Relaxed crystal structures

Tm2PdSi3 (P6/mmm), relaxed in r2SCAN:
{"group": "P6/mmm", "cell": {"a": 8.068, "c": 3.983}, "sites": [["Tm", "1a", 0, 0, 0], ["Tm", "3f", 0.5, 0, 0], ["Pd", "2d", "1/3", "2/3", 0.5], ["Si", "6m", 0.1659, 0.3318, 0.5]]}

Y2PdSi3 (P6/mmm), relaxed in r2SCAN:
{"group": "P6/mmm", "cell": {"a": 8.12, "c": 4.087}, "sites": [["Y", "1a", 0, 0, 0], ["Y", "3f", 0.5, 0, 0], ["Pd", "2d", "1/3", "2/3", 0.5], ["Si", "6m", 0.166, 0.332, 0.5]]}

Li2PdSi3 (P63/mmc), relaxed in r2SCAN:
{"group": "P6_3/mmc", "cell": {"a": 5.029, "c": 7.937}, "sites": [["Li", "4f", "1/3", "2/3", 0.5648], ["Pd", "2a", 0, 0, 0], ["Si", "6h", 0.1737, 0.3474, 0.25]]}

Li2PdO3 (C2/m), relaxed in r2SCAN:
{"group": "C2/m", "cell": {"a": 5.109, "b": 8.832, "c": 5.079, "beta": 109.63}, "sites": [["Pd", "4g", 0, 0.1667, 0], ["Li", "2b", 0, 0.5, 0], ["Li", "2c", 0, 0, 0.5], ["Li", "4h", 0, 0.6636, 0.5], ["O", "4i", 0.2316, 0, 0.2365], ["O", "8j", 0.2515, 0.3263, 0.2338]]}

Sr2PdC3 (P-3m1), relaxed in r2SCAN:
{"group": "P-3m1", "cell": {"a": 4.32, "c": 15.736}, "sites": [["C", "6g", 0.3334, 0, 0], ["Sr", "2d", "1/3", "2/3", 0.1628], ["Pd", "2c", 0, 0, 0.2731], ["Sr", "2d", "2/3", "1/3", 0.3801]]}

Ca2PdC3 (P-3m1), relaxed in r2SCAN:
{"group": "P-3m1", "cell": {"a": 4.286, "c": 14.223}, "sites": [["C", "6g", 0.3335, 0, 0], ["Ca", "2d", "1/3", "2/3", 0.1689], ["Pd", "2c", 0, 0, 0.2793], ["Ca", "2d", "2/3", "1/3", 0.3813]]}

Sr2PdC3 (P3m1), relaxed in r2SCAN:
{"group": "P3m1", "cell": {"a": 4.321, "c": 15.659}, "sites": [["C", "6e", 0.3335, 0.0001, 0], ["Sr", "1b", "1/3", "2/3", 0.163], ["Pd", "1a", 0, 0, 0.2709], ["Sr", "1c", "2/3", "1/3", 0.3874], ["Pd", "1b", "1/3", "2/3", 0.5037], ["Sr", "1a", 0, 0, 0.6089], ["Sr", "1c", "2/3", "1/3", 0.8436]]}

Li2PdC3 (P-3m1), relaxed in r2SCAN:
{"group": "P-3m1", "cell": {"a": 4.251, "c": 9.812}, "sites": [["C", "6g", 0.3337, 0, 0], ["Li", "2d", "1/3", "2/3", 0.2425], ["Pd", "2c", 0, 0, 0.3671], ["Li", "2d", "2/3", "1/3", 0.4538]]}

Ti3PdC2 (P63/mmc), relaxed in r2SCAN:
{"group": "P6_3/mmc", "cell": {"a": 3.053, "c": 18.067}, "sites": [["Ti", "2a", 0, 0, 0], ["Ti", "4f", "1/3", "2/3", 0.133], ["C", "4f", "1/3", "2/3", 0.5718], ["Pd", "2b", 0, 0, 0.25]]}

Sr2PdC3 (P4/mmm), relaxed in r2SCAN:
{"group": "P4/mmm", "cell": {"a": 3.892, "c": 6.796}, "sites": [["Pd", "1a", 0, 0, 0], ["C", "2g", 0, 0, 0.3028], ["C", "1b", 0, 0, 0.5], ["Sr", "2h", 0.5, 0.5, 0.2564]]}

Sr2PdC3 (P2/m), relaxed in r2SCAN:
{"group": "P2/m", "cell": {"a": 4.079, "b": 3.86, "c": 6.647, "beta": 104.24}, "sites": [["Pd", "1a", 0, 0, 0], ["C", "2m", 0.0915, 0, 0.3212], ["C", "1c", 0, 0, 0.5], ["Sr", "2n", 0.5866, 0.5, 0.2709]]}
